Relaxed surfaces of MgEu4P2C3 (Pnma)

Miller indices refer to the conventional cell with roughly a = 7.6 Å, b = 13.8 Å, c = 7.5 Å. A slab's termination, or an adsorbate's site, needn't be the most stable one. Unless it was free, the lattice is the bulk crystal's, which may come from another functional.

A (010) slab with N added as an adsorbate (12 C, 16 Eu, 4 Mg, 1 N and 8 P atoms, net moment 111 μB), relaxed in RPBE with the first 26 atoms held:
41
Lattice="7.634 0 0 0 7.6821 0 0 0 27.8266" pbc="T T F"
P 7.552 2.27 6.586
P 3.899 6.111 6.586
Eu 2.348 3.688 7.209
Eu 1.469 7.529 7.209
Eu 5.24 0.809 7.487
Eu 6.211 4.65 7.487
C 3.547 2.383 9.147
C 4.471 3.36 9.073
C 0.27 6.224 9.147
C 6.98 7.201 9.073
C 2.582 1.434 9.225
Mg 0.214 1.919 9.201
C 1.235 5.275 9.225
Mg 3.603 5.76 9.201
Eu 4.957 0.928 10.921
Eu 6.494 4.77 10.921
Eu 2.378 3.627 11.227
Eu 1.439 7.468 11.227
P 7.398 2.133 11.882
P 4.053 5.974 11.882
P 3.581 1.708 13.445
P 0.236 5.549 13.445
Eu 6.195 0.214 14.1
Eu 5.256 4.055 14.1
Eu 1.14 2.913 14.405
Eu 2.677 6.754 14.405
C 6.415 2.382 16.006
Mg 4.042 1.985 16.133
C 3.184 4.3 16.131
Mg 7.408 5.767 16.108
C 7.359 1.427 16.172
C 4.107 5.275 16.181
C 5.046 6.255 16.167
C 0.631 0.435 16.309
Eu 2.448 6.831 17.768
Eu 1.383 2.988 17.853
Eu 6.173 0.166 18.153
Eu 5.338 3.991 18.274
P 3.735 1.532 18.689
P 0.148 5.388 18.819
N 7.399 3.777 19.24

A (010) slab with N added as an adsorbate (12 C, 16 Eu, 4 Mg, 1 N and 8 P atoms, net moment 111 μB), relaxed in RPBE with the first 26 atoms held:
41
Lattice="7.634 0 0 0 7.6821 0 0 0 27.8266" pbc="T T F"
P 7.552 2.27 6.586
P 3.899 6.111 6.586
Eu 2.348 3.688 7.209
Eu 1.469 7.529 7.209
Eu 5.24 0.809 7.487
Eu 6.211 4.65 7.487
C 3.547 2.383 9.147
C 4.471 3.36 9.073
C 0.27 6.224 9.147
C 6.98 7.201 9.073
C 2.582 1.434 9.225
Mg 0.214 1.919 9.201
C 1.235 5.275 9.225
Mg 3.603 5.76 9.201
Eu 4.957 0.928 10.921
Eu 6.494 4.77 10.921
Eu 2.378 3.627 11.227
Eu 1.439 7.468 11.227
P 7.398 2.133 11.882
P 4.053 5.974 11.882
P 3.581 1.708 13.445
P 0.236 5.549 13.445
Eu 6.195 0.214 14.1
Eu 5.256 4.055 14.1
Eu 1.14 2.913 14.405
Eu 2.677 6.754 14.405
C 5.036 6.253 15.863
C 0.663 0.473 16.106
C 4.105 5.308 16.106
C 7.35 1.416 16.234
Mg 4.123 1.793 16.174
Mg 7.319 6.009 16.245
C 6.412 2.395 16.278
C 3.188 4.338 16.257
Eu 1.445 3.125 17.737
Eu 2.567 6.879 17.867
Eu 5.277 4.014 18.08
P 0.096 5.453 18.739
P 3.557 1.614 18.871
Eu 7.204 0.549 18.95
N 1.872 1.175 19.094

A (010) slab (12 C, 16 Eu, 4 Mg and 8 P atoms, net moment 112 μB), relaxed in RPBE with the first 26 atoms held:
40
Lattice="7.634 0 0 0 7.6821 0 0 0 27.8266" pbc="T T F"
P 7.552 2.27 6.586
P 3.899 6.111 6.586
Eu 2.348 3.688 7.209
Eu 1.469 7.529 7.209
Eu 5.24 0.809 7.487
Eu 6.211 4.65 7.487
C 3.547 2.383 9.147
C 4.471 3.36 9.073
C 0.27 6.224 9.147
C 6.98 7.201 9.073
C 2.582 1.434 9.225
Mg 0.214 1.919 9.201
C 1.235 5.275 9.225
Mg 3.603 5.76 9.201
Eu 4.957 0.928 10.921
Eu 6.494 4.77 10.921
Eu 2.378 3.627 11.227
Eu 1.439 7.468 11.227
P 7.398 2.133 11.882
P 4.053 5.974 11.882
P 3.581 1.708 13.445
P 0.236 5.549 13.445
Eu 6.195 0.214 14.1
Eu 5.256 4.055 14.1
Eu 1.14 2.913 14.405
Eu 2.677 6.754 14.405
Mg 4.029 1.922 16.126
C 6.398 2.405 16.101
Mg 7.422 5.765 16.125
C 5.053 6.249 16.098
C 7.364 1.458 16.18
C 4.088 5.301 16.179
C 0.654 0.481 16.253
C 3.166 4.322 16.256
Eu 1.424 3.029 17.839
Eu 2.394 6.871 17.841
Eu 6.166 0.151 18.117
Eu 5.285 3.994 18.117
P 3.737 1.569 18.742
P 0.082 5.41 18.741
